Relaxed surfaces of TlYTe4 (P4/nbm)

Miller indices refer to the conventional cell with roughly a = 6.8 Å, c = 8.4 Å. A slab's termination, or an adsorbate's site, needn't be the most stable one. Unless it was free, the lattice is the bulk crystal's, which may come from another functional.

A (001) slab (16 Te, 4 Tl and 4 Y atoms), relaxed in r2SCAN+rVV10:
24
Lattice="6.8259 0 0 0 6.8259 0 0 0 32.2541" pbc="T T F"
Tl 5.119 5.119 7.913
Te 4.163 0.685 10.055
Te 6.076 2.728 10.055
Te 2.728 4.163 10.055
Te 0.685 6.076 10.055
Y 1.706 1.706 11.82
Y 5.119 5.119 11.946
Te 6.145 0.757 13.722
Te 4.094 2.656 13.722
Te 0.757 4.094 13.722
Te 2.656 6.145 13.722
Tl 1.706 1.706 16.14
Tl 5.119 5.119 16.114
Te 4.17 0.681 18.532
Te 6.069 2.732 18.532
Te 2.732 4.17 18.532
Te 0.681 6.069 18.532
Y 1.706 1.706 20.308
Y 5.119 5.119 20.435
Te 6.141 0.75 22.199
Te 4.098 2.663 22.199
Te 0.75 4.098 22.199
Te 2.663 6.141 22.199
Tl 1.706 1.706 24.341

A (110) slab (24 Te, 6 Tl and 6 Y atoms), relaxed in r2SCAN+rVV10:
36
Lattice="8.4771 0 0 0 9.6532 0 0 0 29.7798" pbc="T T F"
Te 5.115 2.412 7.791
Te 3.362 7.241 7.791
Te 2.543 2.414 8.737
Te 5.934 7.24 8.737
Y 4.239 0 9.997
Y 4.239 4.827 9.997
Tl 0 0 10.289
Tl 0 4.827 10.289
Te 6.038 2.413 10.917
Te 2.439 7.24 10.917
Te 2.406 1.011 12.449
Te 2.406 3.815 12.449
Te 6.071 5.838 12.449
Te 6.071 8.642 12.449
Te 6.086 2.413 13.814
Te 2.391 7.24 13.814
Tl 0 0 14.89
Y 4.239 0 14.89
Tl 0 4.827 14.89
Y 4.239 4.827 14.89
Te 2.391 2.413 15.966
Te 6.086 7.24 15.966
Te 6.071 1.011 17.33
Te 6.071 3.815 17.331
Te 2.406 5.838 17.331
Te 2.406 8.642 17.33
Te 2.439 2.413 18.862
Te 6.038 7.24 18.862
Tl 0 0 19.491
Tl 0 4.827 19.491
Y 4.239 0 19.783
Y 4.239 4.827 19.783
Te 5.934 2.414 21.043
Te 2.543 7.24 21.043
Te 3.362 2.412 21.989
Te 5.115 7.241 21.989

A (111) slab (24 Te, 6 Tl and 6 Y atoms), relaxed in r2SCAN+rVV10:
36
Lattice="9.6532 0 0 4.8266 9.7548 0 0 0 27.8832" pbc="T T F"
Te 12.306 9.417 7.864
Te 8.301 2.302 8.01
Tl 4.988 6.431 8.027
Te 2.286 1.281 8.404
Te 5.769 3.14 8.824
Te 7.193 8.268 9.664
Y 4.91 0.278 9.803
Y 9.567 0.272 10.098
Te 10.655 7.207 10.844
Te 3.81 7.171 10.995
Tl 9.579 3.942 11.694
Te 7.149 1.384 11.779
Tl 4.802 3.881 11.988
Te 7.207 6.378 12.002
Te 3.786 0.647 12.71
Te 1.015 0.645 12.968
Te 12.002 5.446 13.841
Y 9.535 7.494 13.876
Y 4.945 7.442 14.007
Te 12.132 9.489 14.043
Te 8.638 4.536 14.915
Te 5.867 4.534 15.174
Tl 4.851 1.299 15.895
Te 7.272 8.557 15.881
Te 2.504 3.797 16.104
Tl 9.727 1.239 16.189
Te 10.67 7.764 16.888
Te 3.825 7.728 17.039
Y 9.739 4.908 17.785
Y 4.743 4.902 18.08
Te 7.287 6.667 18.219
Te 3.885 2.041 19.059
Te 7.367 3.9 19.479
Te 11.006 2.878 19.873
Tl 9.492 8.504 19.857
Te 11.827 5.518 20.019

A (212) slab (40 Te, 10 Tl and 10 Y atoms), relaxed in r2SCAN+rVV10:
60
Lattice="10.8836 0 0 -4.281 14.6504 0 0 0 26.8322" pbc="T T F"
Te -2.759 9.465 7.797
Te -1.744 6.343 7.935
Tl 5.754 7.004 7.899
Te 10.01 1.149 8.161
Te 2.781 2.781 8.199
Te 6.796 11.978 8.337
Te 1.963 6.295 8.369
Y -2.381 14.63 8.491
Te -0.038 12.619 8.974
Tl 3.259 11.329 9.149
Y 0.054 4.009 9.291
Te 1.111 8.73 9.359
Tl 5.328 1.058 10.166
Te 8.006 3.376 10.178
Te 4.586 14.454 10.327
Y -1.842 8.197 10.398
Te 5.962 9.291 10.558
Te 6.883 5.841 10.819
Tl 3.442 4.943 11.144
Te -1.159 11.275 11.147
Te 2.149 0.124 11.452
Y 6.696 12.31 11.5
Te 0.115 6.023 11.729
Te 0.891 2.545 11.985
Tl 1.272 9.218 12.638
Te 3.767 11.598 12.6
Te 4.676 8.074 12.717
Y 8.819 1.766 12.81
Te 5.906 2.958 12.999
Te 2.437 13.988 13.223
Te -2.074 8.38 13.609
Te -1.263 4.759 13.833
Y 6.708 5.951 14.022
Te 6.569 14.294 14.115
Te 7.479 10.77 14.232
Tl -0.91 13.149 14.195
Te 3.753 5.172 14.848
Te 4.529 1.695 15.103
Y 4.55 10.058 15.332
Te 2.495 7.593 15.38
Tl 1.202 2.774 15.688
Te 1.521 11.092 15.685
Te 8.644 1.877 16.014
Te 5.284 13.076 16.274
Y 2.204 14.171 16.434
Te 6.66 7.914 16.505
Te 7.521 4.341 16.654
Tl -0.684 6.659 16.666
Y 4.59 3.708 17.541
Te -0.749 13.638 17.473
Tl -2.897 11.039 17.684
Te 0.4 9.749 17.858
Y 2.743 7.738 18.341
Te 2.681 1.422 18.464
Te 4.45 10.39 18.495
Te 1.862 4.937 18.633
Te 5.517 6.569 18.671
Tl 9.773 0.713 18.933
Te 6.387 1.375 18.897
Te 3.122 12.903 19.035

A (212) slab (40 Te, 10 Tl and 10 Y atoms), relaxed in r2SCAN+rVV10:
60
Lattice="10.8836 0 0 -4.281 14.6504 0 0 0 26.8322" pbc="T T F"
Te 8.058 9.594 7.749
Tl 5.88 6.97 7.831
Te -1.774 6.279 7.86
Te 9.987 1.164 8.16
Te 2.783 2.835 8.214
Te 6.768 12.055 8.343
Y 1.899 0.033 8.52
Te 2.12 6.328 8.609
Te -0.053 12.631 9.01
Y 0.022 4.072 9.21
Tl 3.257 11.315 9.169
Te 1.034 8.764 9.314
Tl 5.322 1.092 10.172
Te 7.989 3.392 10.183
Y -1.922 8.149 10.297
Te 4.567 14.462 10.328
Te 5.938 9.311 10.564
Te 6.825 5.816 10.879
Te -1.202 11.262 11.147
Tl 3.466 4.881 11.272
Te 2.149 0.148 11.473
Y 6.678 12.317 11.514
Te 0.093 6.032 11.681
Te 0.871 2.576 11.94
Tl 1.247 9.24 12.604
Te 3.739 11.622 12.61
Te 4.658 8.101 12.732
Y 8.835 1.779 12.811
Te 5.92 2.929 13.039
Te 2.435 14.015 13.264
Te -2.073 8.353 13.569
Te -1.276 4.789 13.793
Y 6.692 5.938 14.021
Te 6.588 14.267 14.1
Te 7.507 10.746 14.222
Tl -0.885 13.128 14.228
Te 3.772 5.141 14.892
Te 4.55 1.686 15.151
Y 4.568 10.051 15.318
Te 2.495 7.57 15.359
Tl 1.177 2.836 15.56
Te 1.564 11.106 15.685
Te 8.701 1.901 15.953
Te 5.308 13.057 16.268
Te 6.679 7.906 16.504
Y 2.284 14.219 16.535
Te 7.537 4.325 16.649
Tl -0.679 6.626 16.66
Te -0.671 13.604 17.518
Y 4.622 3.646 17.622
Tl -2.895 11.053 17.663
Te 0.416 9.737 17.822
Te 2.523 1.389 18.223
Y 2.744 7.684 18.312
Te 4.478 10.313 18.489
Te 1.861 4.882 18.619
Te 5.54 6.554 18.672
Tl 9.647 0.748 19.001
Te 6.417 1.439 18.973
Te 3.188 12.774 19.083

A (311) slab (48 Te, 12 Tl and 12 Y atoms), relaxed in r2SCAN+rVV10 with the first 26 atoms held:
72
Lattice="10.8836 0 0 1.9593 17.3489 0 0 0 27.5754" pbc="T T F"
Te 5.182 0.758 11.558
Te 7.322 3.767 11.834
Tl 1.07 5.922 11.986
Tl 7.492 14.596 11.986
Te 12.123 16.751 12.139
Te 1.421 2.411 12.414
Te 4.463 6.661 12.744
Y 4.372 3.478 13.032
Te 8.561 5.96 13.045
Te 6.603 9.671 13.019
Y 10.793 12.152 13.032
Te 10.702 8.969 13.32
Te 2.86 13.219 13.65
Te 5 16.228 13.925
Tl 7.673 1.034 14.078
Tl 3.211 9.708 14.078
Te 7.842 11.863 14.23
Te 9.983 14.872 14.506
Te 11.065 1.774 14.836
Te 4.28 1.072 15.136
Te 2.322 4.783 15.111
Y 6.512 7.265 15.124
Y 2.05 15.939 15.124
Te 6.421 4.081 15.412
Te 9.463 8.331 15.742
Te 11.603 11.341 16.017
Te 7.203 6.536 7.072
Te 4.741 13.399 7.603
Tl 9.547 15.657 8.014
Te 10.192 12.313 8.145
Tl 3.068 6.993 8.221
Te 2.225 16.541 8.441
Te 2.095 1.788 8.787
Te 9.169 5.957 8.938
Te 6.162 15.416 8.859
Te 6.402 1.424 9.127
Y 6.345 4.546 9.139
Y 2.026 13.499 9.099
Te 11.487 8.632 9.689
Tl 9.776 2.023 9.885
Te 3.372 4.151 9.914
Tl 5.398 11.004 9.895
Te 5.64 7.329 10.265
Te 8.829 11.516 10.466
Te 2.009 10.802 10.835
Y 4.187 16.948 10.88
Y 8.69 8.346 11.008
Te 10.792 14.62 10.985
Te 4.171 13.806 11.292
Te 3.449 7.09 16.129
Tl 5.373 13.494 16.119
Tl 9.832 4.793 16.479
Te 5.639 10.025 16.712
Te 8.748 14.285 16.962
Te 8.94 0.067 17.229
Y 2.232 2.466 17.188
Y 8.69 11.024 17.167
Te 2.116 13.44 17.177
Te 4.086 16.614 17.583
Te 5.248 3.328 17.844
Te 7.409 6.564 18.157
Tl 7.509 17.028 18.211
Tl 11.787 8.173 18.317
Te 10.33 2.178 18.464
Y 4.366 6.136 18.756
Te 4.287 9.198 19.019
Y 11.052 14.847 18.985
Te 1.739 4.775 19.208
Te 8.501 8.904 19.305
Te 10.001 12.031 19.869
Te 2.867 15.919 19.961
Te 8.474 14.279 20.468

A (311) slab (48 Te, 12 Tl and 12 Y atoms), relaxed in r2SCAN+rVV10 with the first 26 atoms held:
72
Lattice="10.8836 0 0 1.9593 17.3489 0 0 0 27.5754" pbc="T T F"
Te 5.182 0.758 11.558
Te 7.322 3.767 11.834
Tl 1.07 5.922 11.986
Tl 7.492 14.596 11.986
Te 12.123 16.751 12.139
Te 1.421 2.411 12.414
Te 4.463 6.661 12.744
Y 4.372 3.478 13.032
Te 8.561 5.96 13.045
Te 6.603 9.671 13.019
Y 10.793 12.152 13.032
Te 10.702 8.969 13.32
Te 2.86 13.219 13.65
Te 5 16.228 13.925
Tl 7.673 1.034 14.078
Tl 3.211 9.708 14.078
Te 7.842 11.863 14.23
Te 9.983 14.872 14.506
Te 11.065 1.774 14.836
Te 4.28 1.072 15.136
Te 2.322 4.783 15.111
Y 6.512 7.265 15.124
Y 2.05 15.939 15.124
Te 6.421 4.081 15.412
Te 9.463 8.331 15.742
Te 11.603 11.341 16.017
Te 7.195 6.534 7.07
Te 4.828 13.382 7.687
Tl 9.606 15.68 8.006
Te 10.187 12.322 8.142
Tl 3.075 6.987 8.214
Te 2.21 16.508 8.392
Te 2.112 1.796 8.75
Te 9.172 5.962 8.927
Te 6.172 15.483 8.864
Te 6.421 1.411 9.138
Y 6.352 4.535 9.134
Y 2.031 13.509 9.08
Te 11.486 8.63 9.683
Tl 9.82 2.004 9.861
Te 3.378 4.143 9.894
Tl 5.394 10.958 9.955
Te 5.645 7.319 10.264
Te 8.829 11.515 10.462
Te 2.008 10.801 10.829
Y 4.152 16.966 10.866
Y 8.693 8.343 11.005
Te 10.801 14.616 10.985
Te 4.155 13.804 11.285
Te 3.45 7.085 16.134
Tl 5.377 13.517 16.126
Tl 9.829 4.764 16.474
Te 5.641 10.028 16.712
Te 8.747 14.284 16.964
Te 8.947 0.076 17.245
Y 2.217 2.476 17.188
Y 8.693 11.024 17.168
Te 2.117 13.438 17.182
Te 4.093 16.622 17.583
Te 5.238 3.33 17.84
Te 7.414 6.557 18.152
Tl 7.519 17.037 18.211
Tl 11.791 8.162 18.337
Te 10.333 2.187 18.496
Y 4.371 6.138 18.761
Te 4.292 9.207 19.02
Y 11.058 14.85 18.986
Te 1.743 4.798 19.222
Te 8.495 8.896 19.308
Te 10 12.032 19.872
Te 2.886 15.892 19.956
Te 8.483 14.286 20.475

A (213) slab (40 Te, 10 Tl and 10 Y atoms), relaxed in r2SCAN+rVV10 with the first 24 atoms held:
60
Lattice="12.847 0 0 3.6267 14.826 0 0 0 26.2786" pbc="T T F"
Y 0.983 3.688 11.797
Tl 7.407 3.688 11.797
Te 4.008 4.726 11.807
Te 2.958 1.178 11.971
Te 10.806 4.634 12.224
Te 5.058 11.002 12.244
Te 9.756 1.087 12.387
Te 4.008 7.455 12.408
Te 11.856 10.911 12.66
Te 10.806 7.363 12.824
Tl 7.407 8.402 12.834
Y 13.83 8.402 12.834
Tl 7.407 13.116 13.871
Y 13.83 13.116 13.871
Te 4.008 14.154 13.881
Te 2.958 10.606 14.045
Te 1.431 5.604 14.318
Te 10.806 14.062 14.297
Te 13.228 2.057 14.481
Te 9.756 10.515 14.461
Te 8.229 5.513 14.734
Te 7.179 1.965 14.898
Tl 3.78 3.004 14.908
Y 10.204 3.004 14.908
Tl 15.018 13.866 7.587
Te 1.502 0.362 8.079
Te 4.499 11.866 8.183
Te 2.577 6.977 8.466
Te 1.483 3.185 8.617
Tl 11.227 4.271 8.778
Te 6.351 6.643 8.839
Y 4.301 4.545 8.906
Y 4.565 9.133 9.721
Tl 10.938 9.154 9.92
Te 7.592 9.934 9.878
Te 5.043 1.716 10.159
Te 14.399 10.045 10.168
Te 13.325 6.503 10.255
Te 11.841 1.45 10.561
Te 7.712 12.628 10.621
Y 4.658 13.69 10.678
Te 14.441 12.755 10.779
Tl 10.841 13.824 10.875
Tl 3.897 7.605 15.821
Y 10.203 7.745 16.008
Te 13.243 8.722 15.96
Te 12.207 5.227 16.19
Te 7.178 8.895 16.166
Te 10.798 0.174 16.424
Te 6.16 4.945 16.549
Te 13.318 11.456 16.543
Tl 3.75 12.429 16.793
Y 10.345 12.526 16.934
Te 4.902 0.021 17.82
Y 6.934 2.139 17.809
Te 9.792 3.392 18.033
Te 7.797 10.871 18
Te 12.355 14.557 18.242
Te 9.757 6.117 18.548
Te 10.295 9.868 18.575

A (310) slab (40 Te, 10 Tl and 10 Y atoms), relaxed in r2SCAN+rVV10 with the first 16 atoms held:
60
Lattice="8.4771 0 0 0 21.5853 0 0 0 24.843" pbc="T T F"
Te 2.403 3.067 10.717
Te 6.074 13.86 10.717
Te 2.403 5.567 11.967
Te 6.074 16.359 11.967
Te 2.403 9.259 12.251
Te 6.074 20.052 12.251
Tl 0 1.079 12.421
Y 4.239 1.079 12.421
Tl 0 11.872 12.421
Y 4.239 11.872 12.421
Te 6.074 3.692 12.592
Te 2.403 14.485 12.592
Te 6.074 7.384 12.876
Te 2.403 18.177 12.876
Te 6.074 9.884 14.126
Te 2.403 20.676 14.126
Te 5.381 5.249 6.593
Te 3.096 16.041 6.593
Te 2.431 0.707 7.847
Te 2.98 5.924 7.803
Te 6.046 11.5 7.847
Te 5.497 16.717 7.803
Tl 0.121 3.098 8.239
Tl 8.357 13.891 8.239
Y 4.315 3.119 8.413
Te 2.521 9.266 8.447
Y 4.162 13.912 8.413
Te 5.956 20.058 8.447
Te 6.219 1.03 9.677
Te 2.258 11.822 9.677
Te 6.175 4.929 10.047
Te 2.302 15.722 10.047
Y 4.195 7.521 10.302
Tl 0.094 7.739 10.27
Te 6.042 10.146 10.297
Y 4.282 18.314 10.302
Tl 8.383 18.532 10.27
Te 2.435 20.939 10.297
Te 2.435 2.805 14.546
Y 4.282 5.43 14.541
Te 6.042 13.597 14.546
Y 4.195 16.223 14.541
Tl 8.383 5.212 14.573
Tl 0.094 16.005 14.573
Te 2.302 8.022 14.796
Te 6.175 18.815 14.796
Te 6.219 1.129 15.166
Te 2.258 11.922 15.166
Te 5.956 3.685 16.396
Y 4.162 9.832 16.43
Te 2.521 14.478 16.396
Y 4.315 20.625 16.43
Tl 8.357 9.853 16.604
Tl 0.121 20.645 16.604
Te 2.431 1.451 16.996
Te 5.497 7.027 17.04
Te 6.046 12.244 16.996
Te 2.98 17.819 17.04
Te 3.096 7.702 18.25
Te 5.381 18.495 18.25

A (101) slab (16 Te, 4 Tl and 4 Y atoms), relaxed in r2SCAN+rVV10:
24
Lattice="6.8259 0 0 0 10.8836 0 0 0 27.1162" pbc="T T F"
Te 6.329 1.395 7.731
Te 4.201 0.237 9.112
Y 1.685 2.015 9.733
Tl 4.95 7.683 9.753
Te 3.884 4.258 9.915
Te 0.786 10.065 10.248
Te 6.058 3.215 11.372
Te 2.74 8.955 11.936
Y 5.13 0.176 12.148
Tl 1.723 5.504 12.31
Te 2.574 2.196 12.667
Te 6.136 8.106 12.913
Te 0.69 0.818 14.203
Te 4.252 6.728 14.449
Tl 5.103 3.421 14.806
Y 1.696 8.749 14.968
Te 4.086 10.853 15.181
Te 0.767 5.709 15.745
Te 6.04 9.743 16.868
Te 2.942 4.667 17.201
Tl 1.876 1.242 17.363
Y 5.141 6.909 17.383
Te 2.625 8.687 18.004
Te 0.497 7.529 19.385

A (311) slab (48 Te, 12 Tl and 12 Y atoms), relaxed in r2SCAN+rVV10 with the first 28 atoms held:
72
Lattice="10.8836 0 0 1.9593 17.3489 0 0 0 27.8507" pbc="T T F"
Te 5 13.543 11.681
Tl 3.211 7.023 11.834
Tl 9.632 15.697 11.834
Te 7.842 9.177 11.986
Te 9.983 12.187 12.261
Te 2.141 16.437 12.592
Te 2.322 2.097 12.867
Y 6.512 4.579 12.879
Y 2.05 13.253 12.879
Te 6.24 15.735 12.892
Te 6.421 1.395 13.167
Te 9.463 5.646 13.498
Te 11.603 8.655 13.773
Tl 9.813 2.135 13.925
Tl 5.351 10.81 13.925
Te 3.561 4.29 14.078
Te 5.702 7.299 14.353
Te 8.744 11.549 14.683
Y 8.653 8.366 14.971
Te 1.959 10.847 14.984
Te 10.884 14.558 14.959
Y 4.19 17.04 14.971
Te 4.099 13.857 15.259
Te 5.182 0.758 15.589
Te 7.322 3.767 15.865
Tl 1.07 5.922 16.017
Tl 7.492 14.596 16.017
Te 12.123 16.751 16.17
Te 4.804 16.367 6.952
Te 10.994 6.249 7.522
Te 5.735 4.63 8.002
Tl 11.629 16.742 8.029
Te 9.483 8.523 8.093
Te 10.829 11.485 8.607
Te 6.83 15.736 8.735
Te 4.177 11.222 8.908
Y 8.398 5.68 8.99
Y 4.004 14.296 8.984
Te 7.16 0.958 9.519
Te 11.902 13.908 9.74
Tl 1.122 3.488 9.784
Tl 7.457 11.937 9.848
Te 3.307 17.108 10.101
Te 4.511 3.874 10.374
Te 8.594 3.084 10.712
Y 4.39 0.742 10.848
Te 6.467 7.076 10.787
Y 10.75 9.476 10.836
Te 10.697 6.222 11.032
Te 2.873 10.499 11.273
Te 1.408 2.446 16.578
Te 4.468 6.722 16.819
Y 4.414 3.468 17.015
Y 10.775 12.203 17.003
Te 8.698 5.869 17.063
Te 6.571 9.86 17.139
Te 10.654 9.07 17.476
Te 2.933 13.186 17.75
Tl 7.707 1.007 18.003
Tl 3.159 9.456 18.067
Te 5.222 16.386 18.11
Te 8.005 11.987 18.332
Te 10.988 1.722 18.943
Y 6.767 7.265 18.861
Y 2.237 15.997 18.866
Te 10.294 14.558 19.116
Te 4.336 1.459 19.244
Te 5.682 4.422 19.757
Te 9.43 8.314 19.849
Tl 5.495 13.552 19.821
Te 4.171 6.695 20.328
Te 12.32 13.926 20.899

A (312) slab (48 Te, 12 Tl and 12 Y atoms), relaxed in r2SCAN+rVV10 with the first 26 atoms held:
72
Lattice="12.847 0 0 -1.6599 15.9836 0 0 0 26.887" pbc="T T F"
Te 3.399 6.844 11.543
Te 5.821 10.27 11.497
Te 5.976 4.196 11.796
Te 9.448 6.504 11.801
Te 12.025 3.857 12.054
Tl 0 7.288 12.482
Y 6.423 7.288 12.482
Y -0.83 15.279 12.482
Tl 5.594 15.279 12.482
Te 8.075 2.727 12.91
Te 10.652 0.079 13.163
Te 1.278 2.387 13.167
Te 2.195 15.723 13.42
Te -0.228 12.297 13.467
Te 2.349 9.65 13.72
Te 5.821 11.957 13.724
Te 8.398 9.31 13.977
Tl 3.627 4.749 14.405
Y 10.05 4.749 14.405
Y 2.797 12.741 14.405
Tl 9.22 12.741 14.405
Te 4.449 8.18 14.833
Te 7.026 5.533 15.086
Te 10.498 7.84 15.091
Te 0.228 5.193 15.344
Te 10.652 1.767 15.39
Te 11.62 9.645 7.735
Te -1.282 15.147 7.696
Te 2.335 11.424 7.996
Te 4.626 9.203 8.314
Tl 5.486 12.498 8.712
Te 7.423 1.64 8.866
Tl 0.231 4.583 8.88
Y -0.485 12.435 8.909
Y 6.631 4.488 8.974
Te 0.478 7.972 9.134
Te 3.557 5.13 9.315
Te 6.807 7.596 9.28
Te 9.593 4.859 9.539
Te 0.172 0.98 9.788
Te 7.948 14.829 9.93
Te 1.316 14.493 10.176
Tl 9.372 9.722 10.358
Y 9.995 1.846 10.576
Tl 3.731 1.85 10.571
Y 2.699 9.789 10.569
Te 10.003 13.233 10.977
Te -0.274 10.527 11.339
Te 3.321 12.884 11.268
Te 3.9 1.51 15.548
Te -1.355 15.137 15.619
Te 4.811 14.787 15.91
Y 0.927 2.248 16.318
Tl -0.104 10.187 16.316
Y 6.479 10.191 16.31
Tl 7.101 2.314 16.529
Te 0.651 13.527 16.711
Te 6.866 13.191 16.957
Te 3.455 11.057 17.099
Te 6.881 7.178 17.348
Te 9.666 4.44 17.607
Te 0.069 6.906 17.572
Te 3.148 4.065 17.753
Y 9.842 7.548 17.913
Tl 3.396 7.453 18.007
Te 9.051 10.396 18.021
Y 2.452 15.585 17.978
Tl 9.328 15.522 18.175
Te 11.847 2.834 18.573
Te 1.292 0.612 18.891
Te 4.854 2.392 19.152
Te 3.248 12.873 19.191

A (312) slab (48 Te, 12 Tl and 12 Y atoms), relaxed in r2SCAN+rVV10 with the first 28 atoms held:
72
Lattice="12.847 0 0 -1.6599 15.9836 0 0 0 26.5877" pbc="T T F"
Te -0.228 10.61 11.239
Te 3.244 12.917 11.244
Te 3.399 6.844 11.543
Te 5.821 10.27 11.497
Te 5.976 4.196 11.796
Te 9.448 6.504 11.801
Te 12.025 3.857 12.054
Tl 0 7.288 12.482
Y 6.423 7.288 12.482
Y -0.83 15.279 12.482
Tl 5.594 15.279 12.482
Te 8.075 2.727 12.91
Te 10.652 0.079 13.163
Te 1.278 2.387 13.167
Te 2.195 15.723 13.42
Te -0.228 12.297 13.467
Te 2.349 9.65 13.72
Te 5.821 11.957 13.724
Te 8.398 9.31 13.977
Tl 3.627 4.749 14.405
Y 10.05 4.749 14.405
Y 2.797 12.741 14.405
Tl 9.22 12.741 14.405
Te 4.449 8.18 14.833
Te 7.026 5.533 15.086
Te 10.498 7.84 15.091
Te 0.228 5.193 15.344
Te 10.652 1.767 15.39
Te 0.13 9.41 6.992
Te 10.536 10.637 7.222
Te -1.451 15.329 7.63
Te 1.862 11.423 7.816
Te 4.677 9.082 8.228
Te 7.358 1.601 8.868
Tl 0.346 4.349 8.921
Tl 5.618 12.342 8.905
Y -0.802 12.685 8.915
Y 6.646 4.469 8.977
Te 6.826 7.595 9.248
Te 0.584 7.851 9.207
Te 3.603 5.086 9.307
Te 9.619 4.873 9.515
Te 0.108 1.032 9.823
Te 7.839 14.889 9.878
Te 1.263 14.532 10.118
Y 2.791 9.814 10.544
Tl 3.911 1.812 10.555
Y 9.943 1.873 10.583
Tl 9.297 9.777 10.574
Te 9.853 13.289 11.029
Te 3.886 1.707 15.408
Te -1.21 15.098 15.733
Te 4.82 14.789 16.005
Y 0.893 2.267 16.317
Tl 0.165 10.028 16.328
Y 6.354 10.252 16.304
Tl 7.113 2.322 16.566
Te 0.809 13.307 16.788
Te 3.335 11.102 17.138
Te 6.846 13.174 17.127
Te 6.908 7.245 17.305
Te 9.653 4.445 17.604
Te 0.075 6.836 17.624
Te 3.286 4.011 17.719
Y 2.274 15.801 17.664
Y 9.841 7.56 17.921
Tl 3.334 7.839 17.951
Tl 9.261 15.532 18.08
Te 8.852 10.317 18.181
Te 11.841 2.89 18.587
Te 1.299 0.654 18.908
Te 4.823 2.284 19.24
